Relaxed point defects in Sc4Hf3O12 (P-1)

Each is one defect in a periodic cell, named by the atoms that it adds and removes. Nearby atoms may have rearranged, and its site needn't be the most stable one. Unless it was free, the lattice is the bulk crystal's, which may come from another functional.

Pd in place of one Sc atom (Hf18O72PdSc23, charge -2, atomic moments summing to 1 μB), loosely relaxed in r2SCAN:
114
Lattice="-7.1892 6.068 -0.0024 1.984 2.3596 -11.8184 -4.0895 -12.127 0.0025" pbc="T T T"
O -2.862 -8.824 -11.443
O -3.865 -2.731 -11.353
O -7.843 -1.287 -11.39
O -1.68 -1.261 -11.371
O -4.914 3.298 -11.407
O -2.716 4.761 -11.397
Sc -5.775 -1.906 -11.156
Sc 0.39 -1.893 -11.179
Sc -0.661 4.118 -11.188
O -5.886 -4.495 -10.763
O -6.936 1.584 -10.762
O -0.853 1.675 -10.819
Hf -3.86 -4.799 -10.678
Hf -4.878 1.286 -10.698
Hf 1.237 1.271 -10.728
O -3.421 -6.644 -9.961
O -5.492 5.449 -10.019
O -4.465 -0.55 -9.919
O -8.525 -3.857 -9.661
Sc -8.861 -1.792 -9.679
Sc -2.711 -1.753 -9.679
Sc -3.759 4.304 -9.694
O -2.437 -3.865 -9.459
O -3.458 2.191 -9.449
O -6.396 -2.265 -9.185
O -0.263 -2.267 -9.207
O -1.286 3.819 -9.19
Hf -6.72 -4.267 -8.871
Hf -7.71 1.798 -8.871
O 0.446 1.187 -8.757
Hf -1.516 1.825 -8.839
O -7.085 -6.263 -8.541
O -4.689 -4.782 -8.468
O -8 -0.218 -8.483
O -1.888 -0.193 -8.43
O -5.73 1.337 -8.427
Sc -4.409 -6.856 -8.06
Sc -5.496 -0.768 -8.054
Sc -6.513 5.274 -8.068
O -2.663 -7.94 -7.798
O -3.722 -1.977 -7.788
O -4.749 4.141 -7.796
Pd -3.118 -9.875 -6.989
O -1.289 -4.112 -6.973
Sc -3.436 -3.863 -7.022
Sc -4.428 2.271 -7.021
O -7.261 -4.255 -6.921
O -2.315 2.045 -6.916
Hf -7.698 -6.485 -6.588
Hf -8.665 -0.652 -6.56
Hf -2.52 -0.707 -6.548
O -5.643 -7.23 -6.393
O -0.493 -1.399 -6.4
O -6.636 -1.334 -6.393
O -4.367 0.171 -6.371
O -3.326 -5.864 -6.324
O -5.523 6.213 -6.308
O -4.908 -3.86 -5.455
O -5.909 2.171 -5.493
O -2.649 -2.475 -5.437
O -3.704 3.791 -5.434
Hf -6.844 -3.128 -5.265
O -8.772 -2.273 -5.317
Hf -1.67 3.148 -5.265
Hf -0.603 -3.151 -5.242
O -4.061 -10.007 -4.997
O -1.896 0.218 -4.855
O -7.977 0.478 -4.881
Sc -4.83 -5.876 -4.812
O -6.974 -5.615 -4.806
Sc -5.851 0.117 -4.819
Sc 0.261 0.089 -4.739
O -4.57 -7.722 -4.008
O -5.612 -1.772 -4.033
O -6.597 4.256 -4.029
Sc -3.831 -2.924 -3.761
Sc -4.772 3.137 -3.774
Sc -2.746 -9.031 -3.724
O -3.543 -5.007 -3.389
O -4.585 1.028 -3.432
O -2.356 2.595 -3.393
O -9.683 -5.08 -3.292
O -7.452 -3.49 -3.311
O -1.247 -3.493 -3.314
Hf -2.61 0.556 -2.984
Hf -7.718 -5.512 -2.896
Hf -1.582 -5.512 -2.946
O -7.989 -7.504 -2.587
O -9.048 -1.424 -2.569
O -2.952 -1.427 -2.63
O -0.693 0.136 -2.397
O -6.843 0.151 -2.37
O -5.807 -5.901 -2.293
Sc -5.54 -8.013 -2.121
Sc -6.589 -1.954 -2.131
Sc -7.56 4.101 -2.135
O -3.797 -9.224 -1.877
O -4.837 -3.167 -1.874
O -5.822 2.891 -1.896
O -2.342 -5.251 -1.063
Hf -10.542 -5.011 -1.135
Hf -4.399 -4.986 -1.083
O -3.393 0.802 -1.104
Hf -5.434 1.063 -1.126
O -8.48 -5.283 -1.012
Sc -8.623 -7.891 -0.621
Sc -9.674 -1.826 -0.617
Sc -3.52 -1.793 -0.647
O -6.431 5.077 -0.511
O -6.565 -8.512 -0.428
O -4.364 -7.033 -0.413
O -7.601 -2.436 -0.411
O -1.473 -2.408 -0.449
O -5.417 -0.978 -0.44

Pd in place of one Sc atom (Hf18O72PdSc23, charge +2, atomic moments summing to 0.9 μB), relaxed in r2SCAN:
114
Lattice="-7.1892 6.068 -0.0024 1.984 2.3596 -11.8184 -4.0895 -12.127 0.0025" pbc="T T T"
O -2.819 -8.786 -11.388
O -3.831 -2.809 -11.416
O -1.697 -1.227 -11.38
O -4.933 3.314 -11.363
O -2.713 4.778 -11.381
O -7.841 -1.227 -11.321
Sc -5.729 -2.006 -11.15
Sc 0.39 -1.81 -11.189
Sc -0.672 4.13 -11.169
O -6.988 1.492 -10.877
O -5.92 -4.444 -10.75
Hf -4.876 1.276 -10.677
Hf 1.264 1.303 -10.677
O -0.784 1.638 -10.75
Hf -3.887 -4.803 -10.637
O -4.469 -0.593 -10
O -3.472 -6.648 -9.913
O -5.495 5.53 -9.929
Sc -2.699 -1.759 -9.693
Sc -3.748 4.31 -9.67
Sc -1.755 -7.811 -9.615
O -2.447 -3.876 -9.465
O -8.617 -3.833 -9.423
O -3.493 2.186 -9.437
O -6.391 -2.278 -9.193
O -0.221 -2.31 -9.234
O -1.313 3.794 -9.184
Hf -0.555 -4.277 -8.867
Hf -1.557 1.797 -8.856
Hf -6.703 -4.265 -8.847
O -4.706 -4.749 -8.459
O -8.057 -0.224 -8.478
O -1.863 -0.23 -8.482
O -5.754 1.298 -8.525
O -6.985 -6.283 -8.429
O 0.414 1.306 -8.425
Sc -5.491 -0.791 -8.068
Sc -6.523 5.274 -8.062
Sc -4.509 -6.845 -8.035
O -2.705 -8.006 -7.755
O -3.716 -1.942 -7.797
O -4.746 4.112 -7.776
O -1.282 -4.128 -6.97
Sc -9.586 -3.842 -7.021
Sc -3.441 -3.827 -7.014
Sc -4.456 2.218 -7.037
O -7.456 -4.076 -6.939
O -2.317 1.932 -6.939
Hf -8.687 -0.586 -6.552
Hf -2.517 -0.61 -6.574
Hf -7.64 -6.713 -6.526
O -6.647 -1.291 -6.385
O -0.485 -1.315 -6.389
O -4.388 0.186 -6.377
O -5.6 -7.394 -6.34
O -3.361 -5.863 -6.346
O -5.406 6.243 -6.349
O -3.848 -9.955 -5.451
O -4.922 -3.883 -5.47
O -2.649 -2.397 -5.454
O -5.957 2.175 -5.502
O -8.809 -2.342 -5.415
O -3.67 3.636 -5.425
Hf -6.776 -3.058 -5.258
Hf -0.612 -3.071 -5.27
Hf -1.627 2.956 -5.228
O -1.835 0.409 -4.863
Sc -4.82 -5.941 -4.785
O -6.965 -5.665 -4.844
Sc -5.863 0.144 -4.805
Sc 0.3 0.126 -4.803
O -8.017 0.414 -4.845
O -4.495 -7.834 -4.001
O -5.588 -1.755 -4.029
O -6.607 4.306 -4.039
Sc -2.7 -9.011 -3.765
Sc -3.8 -2.914 -3.773
Sc -4.848 3.148 -3.766
O -9.708 -5.03 -3.37
O -3.539 -5.012 -3.383
O -4.556 1.069 -3.435
O -1.244 -3.461 -3.348
O -7.49 -3.447 -3.35
O -2.202 2.564 -3.294
Hf -2.619 0.555 -2.952
Hf -7.722 -5.504 -2.935
Hf -1.559 -5.423 -2.918
O -7.994 -7.5 -2.617
O -2.886 -1.437 -2.629
O -9.079 -1.377 -2.465
O -6.823 0.154 -2.381
O -0.676 0.155 -2.35
O -5.796 -5.901 -2.332
Sc -5.526 -7.984 -2.124
Sc -6.563 -1.947 -2.141
Sc -7.594 4.119 -2.122
O -4.826 -3.144 -1.89
O -5.849 2.905 -1.874
O -3.64 -9.183 -1.813
Hf -10.557 -5.062 -1.123
O -2.309 -5.081 -1.076
Hf -4.357 -4.946 -1.135
O -3.419 0.732 -1.056
Hf -5.46 1.074 -1.094
O -8.518 -5.291 -1.038
Sc -8.617 -7.88 -0.634
Pd -9.673 -1.943 -0.585
Sc -3.507 -1.755 -0.637
O -4.261 -7.092 -0.474
O -7.705 -2.512 -0.463
O -6.548 -8.468 -0.402
O -1.453 -2.356 -0.413
O -5.468 -1.011 -0.421
O -6.424 5.09 -0.414

Pd in place of one Sc atom (Hf18O72PdSc23, atomic moments summing to 0.9 μB), loosely relaxed in r2SCAN:
114
Lattice="-7.1892 6.068 -0.0024 1.984 2.3596 -11.8184 -4.0895 -12.127 0.0025" pbc="T T T"
O -2.88 -8.818 -11.399
O -3.862 -2.773 -11.409
O -1.698 -1.26 -11.389
O -4.916 3.335 -11.374
O -2.719 4.797 -11.385
O -7.817 -1.484 -11.294
Sc -5.768 -1.974 -11.15
Sc 0.37 -1.874 -11.193
Sc -0.676 4.159 -11.188
O -5.922 -4.47 -10.751
O -6.965 1.618 -10.802
O -0.816 1.568 -10.759
Hf -3.878 -4.787 -10.676
Hf -4.903 1.282 -10.706
Hf 1.244 1.286 -10.706
O -4.481 -0.569 -9.975
O -3.479 -6.635 -9.937
O -5.51 5.519 -9.936
Sc -1.78 -7.839 -9.664
Sc -2.726 -1.755 -9.701
Sc -3.766 4.307 -9.69
O -2.465 -3.862 -9.458
O -8.63 -3.863 -9.421
O -3.505 2.191 -9.443
O -0.239 -2.283 -9.21
O -1.295 3.78 -9.207
O -6.333 -2.306 -9.14
Hf -6.699 -4.274 -8.859
Hf -0.553 -4.265 -8.868
Hf -1.569 1.789 -8.872
O -6.98 -6.305 -8.451
O -8.077 -0.222 -8.488
O -1.889 -0.229 -8.483
O -5.765 1.3 -8.471
O -4.711 -4.763 -8.442
O 0.395 1.297 -8.419
Sc -4.502 -6.854 -8.051
Sc -5.478 -0.786 -8.06
Sc -6.529 5.275 -8.059
O -2.729 -8.016 -7.766
O -3.712 -1.94 -7.787
O -4.75 4.109 -7.782
O -1.313 -4.071 -6.989
Sc -9.581 -3.845 -7.029
Sc -3.441 -3.831 -7.025
Sc -4.452 2.218 -7.038
O -7.441 -4.123 -6.94
O -2.314 1.932 -6.946
Hf -8.689 -0.614 -6.57
Hf -2.511 -0.614 -6.566
Hf -7.632 -6.72 -6.547
O -5.588 -7.415 -6.363
O -6.648 -1.278 -6.386
O -0.491 -1.306 -6.384
O -4.381 0.188 -6.363
O -3.351 -5.87 -6.347
O -5.396 6.235 -6.342
O -3.853 -9.968 -5.471
O -4.923 -3.886 -5.476
O -8.796 -2.392 -5.481
O -5.947 2.196 -5.51
O -2.662 -2.385 -5.44
O -3.662 3.629 -5.437
Hf -6.766 -3.058 -5.277
Hf -0.631 -3.101 -5.262
Hf -1.618 2.947 -5.229
O -6.948 -5.73 -4.861
O -1.836 0.416 -4.861
O -7.994 0.508 -4.923
Sc -4.818 -5.95 -4.794
Sc 0.301 0.132 -4.793
Sc -5.864 0.159 -4.807
O -4.478 -7.834 -4.02
O -5.608 -1.74 -4.039
O -6.612 4.307 -4.048
Sc -3.826 -2.911 -3.761
Sc -4.859 3.148 -3.785
Sc -2.663 -8.973 -3.744
O -9.7 -5.023 -3.354
O -3.549 -5.009 -3.404
O -7.413 -3.53 -3.394
O -1.248 -3.46 -3.354
O -4.54 1.082 -3.449
O -2.172 2.561 -3.293
Hf -7.708 -5.541 -2.956
Hf -1.568 -5.485 -2.961
Hf -2.606 0.56 -2.942
O -8.824 -1.399 -2.846
O -8.017 -7.523 -2.652
O -2.905 -1.432 -2.629
O -5.786 -5.942 -2.354
O -6.813 0.221 -2.398
O -0.676 0.153 -2.352
Sc -6.707 -1.91 -2.184
Sc -5.446 -8.016 -2.105
Sc -7.603 4.111 -2.135
O -4.85 -3.152 -1.894
O -5.846 2.916 -1.883
O -3.613 -9.152 -1.802
O -8.467 -5.355 -1.062
O -2.333 -5.164 -1.101
Hf -10.508 -5.028 -1.12
Hf -4.382 -4.961 -1.142
O -3.417 0.747 -1.058
Hf -5.456 1.082 -1.1
Sc -8.617 -7.858 -0.659
Sc -3.55 -1.79 -0.655
O -6.563 -8.475 -0.436
O -4.34 -7.049 -0.415
O -7.731 -2.464 -0.43
O -1.462 -2.396 -0.432
Pd -9.73 -1.879 -0.446
O -5.484 -0.992 -0.445
O -6.433 5.095 -0.417

Pd in place of one Sc atom (Hf36O144PdSc47, charge +1), relaxed in r2SCAN:
228
Lattice="-0.9508 -8.4246 11.82 8.2224 -12.133 0.004 9.2947 3.6995 11.8183" pbc="T T T"
O 7.448 -11.145 0.365
O 2.456 -3.621 0.436
O 4.39 -6.843 1.066
O 6.872 -8.994 1.924
Sc 8.634 -10.216 2.098
O 8.954 -12.29 2.152
O 3.915 -4.621 2.623
Hf 3.608 -6.602 2.943
Hf 2.576 -0.546 2.882
O 2.269 -2.568 3.324
O 5.575 -7.118 3.4
Sc 5.819 -9.196 3.775
Sc 4.81 -3.124 3.75
O 6.585 -4.305 4.033
O 7.666 -10.465 4.101
O 9.974 -12.53 4.781
Sc 6.885 -6.201 4.78
O 9.025 -6.504 4.886
O 2.84 -6.449 4.865
Pd 7.842 -12.252 5.006
Hf 8.84 -9.052 5.238
Hf 1.642 -2.908 5.237
O 10.827 -9.795 5.429
O 4.675 -9.711 5.438
O 6.963 -8.267 5.449
O 3.645 -3.62 5.436
O 5.933 -2.168 5.454
O 7.981 -14.206 5.588
O 6.321 -12.306 6.289
O 5.391 -6.243 6.327
O 4.373 -0.18 6.297
O 8.658 -10.943 6.379
O 7.664 -4.757 6.364
O 1.505 -4.686 6.372
Hf 10.738 -11.583 6.571
Hf 4.486 -11.457 6.56
Hf 3.53 -5.416 6.551
Hf 9.702 -5.425 6.553
O 3.341 -8.004 6.944
O 2.318 -1.828 6.919
Sc 5.474 -8.277 7.021
Sc 11.631 -8.317 7.033
O 9.493 -8.119 6.967
Sc 4.463 -2.208 7.011
Sc 6.455 -14.371 7.111
O 6.792 -16.249 7.793
O 5.75 -10.185 7.774
O 11.926 -10.216 7.764
O 4.738 -4.105 7.761
Sc 0.369 -5.259 8.038
Sc 6.516 -5.279 8.04
Sc 5.504 0.79 8.043
Sc 7.501 -11.335 8.111
O 7.785 -13.406 8.425
O 0.618 -7.351 8.407
O 6.777 -7.368 8.4
O 12.918 -7.387 8.43
O 5.741 -1.3 8.4
O 8.026 0.22 8.445
O 3.908 -11.904 8.47
O 10.1 -11.896 8.498
O 9.08 -5.861 8.456
O 2.895 -5.824 8.454
Hf 9.763 -13.911 8.874
Hf 8.739 -7.869 8.872
Hf 2.585 -7.849 8.859
Hf 7.709 -1.801 8.86
O 9.484 -15.899 9.18
O 8.42 -9.864 9.193
O 14.624 -9.859 9.187
O 2.309 -9.844 9.185
O 7.43 -3.795 9.179
O 5.551 -14.333 9.419
O 4.514 -8.254 9.433
O 3.473 -2.189 9.429
O 9.632 -2.205 9.449
O 10.666 -8.287 9.459
Sc 5.809 -16.443 9.704
Sc 4.757 -10.362 9.686
Sc 10.959 -10.384 9.698
Sc 3.748 -4.296 9.678
Sc 9.903 -4.313 9.686
O 7.575 -17.618 9.924
O 12.713 -11.563 9.937
O 5.499 -5.5 9.92
O 11.654 -5.518 9.942
O 6.499 -11.578 9.952
Hf 6.932 -13.419 10.718
O 1.812 -7.616 10.74
Hf 12.068 -7.36 10.713
Hf -0.239 -7.328 10.661
Hf 5.911 -7.337 10.697
O 6.924 -1.58 10.746
Hf 4.874 -1.276 10.696
Hf 11.024 -1.283 10.708
O 8.99 -13.707 10.756
O 14.124 -7.687 10.777
O 7.963 -7.64 10.754
Sc 8.863 -16.282 11.172
Sc 1.684 -10.228 11.153
Sc 7.827 -10.229 11.186
Sc 14 -10.221 11.184
Sc 6.798 -4.154 11.165
Sc 12.948 -4.175 11.188
O 7.83 1.276 11.343
O 6.957 -15.454 11.401
O 3.734 -10.852 11.378
O 9.89 -10.844 11.39
O 5.926 -9.382 11.382
O 12.095 -9.398 11.406
O 2.695 -4.767 11.37
O 8.853 -4.769 11.382
O 4.893 -3.32 11.378
O 11.053 -3.324 11.399
O 8.703 -18.118 12.238
O 11.632 -13.512 12.241
O 13.832 -12.058 12.25
O 4.449 -7.439 12.239
O 6.641 -5.986 12.24
O 9.557 -1.375 12.245
O 5.469 -13.53 12.257
O 7.669 -12.068 12.251
O 10.599 -7.455 12.26
O 12.801 -6.012 12.253
Sc 2.544 -6.601 12.443
Sc 3.573 -12.671 12.462
Sc 9.733 -12.681 12.463
Sc 8.697 -6.603 12.454
Sc 14.861 -6.624 12.466
Sc 7.652 -0.544 12.453
Hf 16.827 -9.505 12.842
O 2.428 -9.182 12.835
Hf 11.65 -15.557 12.925
O 9.596 -15.263 12.883
Hf 4.471 -9.487 12.92
Hf 10.622 -9.498 12.939
O 8.564 -9.201 12.872
O 14.775 -9.242 12.949
Hf 9.576 -3.417 12.933
O 7.525 -3.12 12.871
Hf 5.494 -15.572 12.957
O 4.877 -11.327 13.695
O 11.041 -11.337 13.706
O 3.835 -5.261 13.694
O 9.991 -5.255 13.698
O 8.926 0.813 13.696
Sc 6.618 -12.533 13.95
Sc 5.593 -6.458 13.935
Sc 11.738 -6.467 13.947
Sc 10.689 -0.38 13.941
Sc 12.8 -12.529 13.952
O 6.887 -14.642 14.213
O 13.038 -14.638 14.189
O 5.859 -8.569 14.193
O 12.049 -8.582 14.196
O 10.965 -2.476 14.207
O 9.112 -13.059 14.448
O 1.904 -6.972 14.424
O 8.072 -6.982 14.432
O 7.027 -0.914 14.443
O 14.235 -6.983 14.455
Hf 8.822 -15.048 14.769
Hf 7.791 -8.975 14.755
Hf 13.963 -8.957 14.802
Hf 6.747 -2.907 14.757
O 8.45 -17.074 15.155
O 10.777 -15.555 15.234
O 7.471 -10.998 15.156
O 13.696 -10.989 15.188
O 3.593 -9.462 15.198
O 9.766 -9.468 15.198
O 6.442 -4.927 15.155
O 12.583 -4.925 15.153
O 8.716 -3.381 15.212
O 15.999 -9.424 15.368
Sc 11.051 -17.646 15.587
Sc 10.024 -11.562 15.578
Sc 16.133 -11.546 15.588
Sc 8.964 -5.481 15.571
O 4.607 -6.653 15.842
O 11.812 -12.723 15.855
O 10.747 -6.651 15.851
O 9.692 -0.522 15.891
Sc 12.071 -14.628 16.614
Sc 11.031 -8.551 16.6
Sc 4.905 -8.55 16.574
Sc 10.002 -2.456 16.599
O 14.204 -14.893 16.683
O 7.037 -8.821 16.674
O 13.151 -8.816 16.698
Hf 6.838 -11.403 17.066
Hf 12.994 -11.407 17.083
Hf 5.8 -5.325 17.067
Hf 11.936 -5.3 17.06
O 8.877 -12.096 17.248
O 12.152 -16.678 17.299
O 15.037 -12.097 17.285
O 11.131 -10.601 17.28
O 7.833 -6.012 17.253
O 10.083 -4.506 17.279
O 10.593 -14.69 18.173
O 12.858 -13.181 18.203
O 9.569 -8.608 18.157
O 5.678 -7.099 18.183
O 11.802 -7.076 18.195
O 8.537 -2.522 18.156
Hf 14.887 -13.885 18.389
Hf 7.71 -7.794 18.361
Sc 9.651 -10.651 18.838
O 7.519 -10.392 18.763
O 13.645 -10.398 18.786
Sc 8.608 -4.569 18.845
O 6.472 -4.285 18.76
O 9.95 -12.541 19.598
O 8.915 -6.471 19.579
Sc 11.721 -13.716 19.884
Sc 10.678 -7.644 19.875
O 10.937 -9.742 20.233
O 14.25 -14.269 20.306
Hf 13.939 -16.292 20.693
Hf 12.89 -10.23 20.703
O 12.624 -12.222 21.034
O 7.656 -4.548 21.216
Sc 7.918 -6.662 21.466
O 9.676 -7.876 21.738
O 12.127 -10 22.586
O 9.072 -5.689 23.11
O 14.068 -13.218 23.229

Rh in place of one Hf atom (Hf17O72RhSc24, charge -1), relaxed in r2SCAN:
114
Lattice="-7.1892 6.068 -0.0024 1.984 2.3596 -11.8184 -4.0895 -12.127 0.0025" pbc="T T T"
O -2.864 -8.8 -11.381
O -3.905 -2.74 -11.4
O -7.846 -1.277 -11.376
O -1.682 -1.326 -11.42
O -4.921 3.325 -11.429
O -2.733 4.788 -11.401
Sc -5.787 -1.881 -11.179
Sc 0.365 -1.936 -11.222
Sc -0.677 4.173 -11.187
O -5.931 -4.498 -10.759
O -0.81 1.565 -10.768
Hf -3.869 -4.769 -10.732
Hf -4.881 1.285 -10.734
Hf 1.247 1.274 -10.699
O -6.926 1.585 -10.747
O -3.467 -6.609 -9.941
O -4.482 -0.544 -9.934
O -5.51 5.505 -9.944
Sc -1.712 -7.804 -9.688
Sc -2.739 -1.769 -9.716
Sc -3.77 4.311 -9.704
O -2.458 -3.868 -9.483
O -3.489 2.204 -9.489
O -8.63 -3.849 -9.436
O -6.392 -2.269 -9.183
O -0.254 -2.273 -9.213
O -1.287 3.792 -9.204
Hf -6.694 -4.256 -8.875
Hf -7.724 1.806 -8.878
Hf -1.576 1.795 -8.878
O -7.016 -6.281 -8.471
O -8.055 -0.212 -8.468
O -1.913 -0.219 -8.492
O -4.731 -4.748 -8.409
O -5.763 1.316 -8.391
O 0.398 1.299 -8.434
Sc -4.468 -6.843 -8.054
Sc -6.53 5.264 -8.06
Sc -5.493 -0.765 -8.038
O -2.699 -7.998 -7.774
O -3.727 -1.955 -7.791
O -4.748 4.101 -7.785
O -7.44 -4.082 -6.95
O -1.33 -4.114 -6.978
Sc -9.58 -3.827 -7.039
Sc -3.456 -3.839 -7.011
O -2.325 1.961 -6.96
Sc -4.475 2.211 -6.989
Hf -7.635 -6.708 -6.562
Hf -2.518 -0.635 -6.57
Hf -8.68 -0.571 -6.54
O -5.603 -7.398 -6.384
O -6.653 -1.268 -6.359
O -0.493 -1.332 -6.398
O -5.402 6.24 -6.361
O -3.364 -5.877 -6.33
O -4.369 0.179 -6.334
O -3.867 -9.962 -5.501
O -2.662 -2.398 -5.451
O -5.945 2.19 -5.465
O -4.909 -3.902 -5.446
O -8.797 -2.356 -5.447
O -3.678 3.656 -5.43
Hf -6.754 -3.055 -5.262
Hf -1.624 2.969 -5.259
Hf -0.666 -3.179 -5.227
O -6.966 -5.7 -4.872
O -1.835 0.402 -4.87
O -8.002 0.553 -4.888
Sc 0.291 0.114 -4.822
Sc -4.816 -5.934 -4.745
Sc -5.91 0.152 -4.699
O -4.494 -7.834 -4.043
O -5.561 -1.767 -4.045
O -6.678 4.281 -4.042
Sc -4.878 3.159 -3.779
Sc -2.695 -8.964 -3.75
Sc -3.739 -2.951 -3.727
O -9.699 -5.026 -3.424
O -7.424 -3.503 -3.382
O -4.546 1.097 -3.398
O -3.556 -5.033 -3.313
O -1.381 -3.477 -3.338
O -2.222 2.579 -3.337
Hf -7.744 -5.523 -2.967
Rh -1.571 -5.494 -2.952
Hf -2.589 0.577 -2.941
O -8.063 -7.502 -2.636
O -8.918 -1.448 -2.606
O -2.885 -1.413 -2.608
O -6.783 0.16 -2.517
O -5.81 -5.94 -2.402
O -0.68 0.162 -2.346
Sc -6.648 -1.92 -2.18
Sc -5.485 -8.031 -2.127
Sc -0.463 -1.972 -2.138
O -3.723 -9.201 -1.885
O -4.817 -3.151 -1.891
O -5.886 2.919 -1.894
Hf -4.37 -5.01 -1.188
Hf -5.457 1.071 -1.166
O -2.348 -5.409 -1.063
O -8.504 -5.282 -1.068
Hf -10.551 -4.979 -1.097
O -3.394 0.796 -1.069
Sc -3.539 -1.831 -0.652
Sc -9.636 -1.722 -0.675
Sc -8.658 -7.876 -0.647
O -6.585 -8.488 -0.453
O -5.43 -0.959 -0.475
O -4.396 -7.044 -0.443
O -7.605 -2.426 -0.427
O -1.47 -2.438 -0.427
O -6.453 5.101 -0.414

Rh in place of one Hf atom (Hf17O72RhSc24, charge +1, atomic moments summing to 1.9 μB), loosely relaxed in r2SCAN:
114
Lattice="-7.1892 6.068 -0.0024 1.984 2.3596 -11.8184 -4.0895 -12.127 0.0025" pbc="T T T"
O -2.832 -8.796 -11.358
O -3.882 -2.73 -11.384
O -7.839 -1.259 -11.38
O -1.68 -1.291 -11.4
O -4.933 3.319 -11.428
O -2.722 4.771 -11.395
Sc -5.79 -1.887 -11.179
Sc 0.378 -1.885 -11.205
Sc -0.655 4.159 -11.169
O -0.792 1.584 -10.765
Hf -3.848 -4.777 -10.696
O -5.903 -4.459 -10.736
Hf -4.906 1.284 -10.725
Hf 1.262 1.284 -10.714
O -6.964 1.576 -10.74
O -5.512 5.513 -9.95
O -3.396 -6.607 -9.903
O -4.517 -0.561 -9.936
Sc -8.832 -1.786 -9.679
Sc -2.752 -1.735 -9.705
Sc -3.781 4.318 -9.709
O -3.504 2.213 -9.484
O -8.619 -3.888 -9.438
O -2.468 -3.848 -9.421
O -6.529 -2.212 -9.189
O -0.228 -2.237 -9.21
O -1.244 3.79 -9.182
Hf -6.685 -4.264 -8.859
Hf -1.585 1.803 -8.891
Hf -0.527 -4.175 -8.838
O -7.027 -6.277 -8.489
O -1.919 -0.209 -8.507
O -4.721 -4.754 -8.375
O -5.784 1.287 -8.406
O 0.392 1.304 -8.417
O -8.181 -0.106 -8.231
Sc -6.511 5.302 -8.062
Sc -4.42 -6.846 -8.049
Sc -5.491 -0.796 -8.036
O -2.619 -8.058 -7.772
O -3.735 -1.929 -7.781
O -4.756 4.115 -7.78
Sc -3.364 -3.804 -7.057
Sc -9.583 -3.888 -7.038
O -1.268 -3.803 -6.983
O -2.369 1.906 -6.96
Sc -4.505 2.229 -7.001
O -7.462 -4.139 -6.939
Hf -7.619 -6.691 -6.571
Hf -2.529 -0.534 -6.575
Rh -8.676 -0.797 -6.522
O -5.596 -7.387 -6.38
O -3.243 -5.973 -6.391
O -6.691 -1.436 -6.418
O -0.486 -1.167 -6.365
O -4.429 0.176 -6.33
O -5.388 6.243 -6.336
O -3.867 -9.935 -5.485
O -4.857 -3.938 -5.504
O -8.821 -2.374 -5.378
O -2.659 -2.278 -5.415
O -5.985 2.182 -5.442
O -3.683 3.657 -5.441
Hf -0.604 -2.939 -5.281
Hf -6.722 -3.179 -5.247
Hf -1.672 2.93 -5.242
O -8.023 0.251 -4.993
O -6.943 -5.64 -4.866
O -1.843 0.506 -4.863
Sc -4.822 -5.971 -4.788
Sc -5.874 0.116 -4.776
Sc 0.305 0.177 -4.793
O -5.548 -1.794 -4.081
O -4.565 -7.848 -4.026
O -6.589 4.36 -4.029
Sc -3.757 -2.926 -3.777
Sc -4.832 3.141 -3.751
Sc -2.804 -8.985 -3.717
O -9.696 -4.991 -3.377
O -3.54 -5.035 -3.418
O -1.232 -3.527 -3.418
O -4.571 1.043 -3.393
O -7.389 -3.499 -3.344
O -2.301 2.584 -3.32
Hf -1.587 -5.526 -2.983
Hf -7.728 -5.51 -2.934
Hf -2.603 0.561 -2.933
O -8.002 -7.5 -2.601
O -9.051 -1.44 -2.632
O -2.844 -1.445 -2.624
O -6.824 0.147 -2.47
O -5.798 -5.91 -2.367
O -0.679 0.163 -2.354
Sc -6.552 -1.964 -2.152
Sc -5.554 -8.014 -2.114
Sc -7.604 4.117 -2.137
O -3.792 -9.21 -1.861
O -4.792 -3.149 -1.9
O -5.856 2.912 -1.89
O -8.501 -5.279 -1.053
O -2.328 -5.292 -1.099
Hf -10.555 -4.987 -1.107
Hf -4.396 -4.988 -1.121
O -3.382 0.772 -1.056
Hf -5.435 1.066 -1.142
Sc -3.512 -1.807 -0.652
Sc -8.637 -7.874 -0.621
Sc -9.67 -1.791 -0.636
O -5.423 -0.969 -0.464
O -6.572 -8.488 -0.399
O -4.377 -7.019 -0.418
O -7.612 -2.414 -0.447
O -1.453 -2.424 -0.441
O -6.445 5.098 -0.434
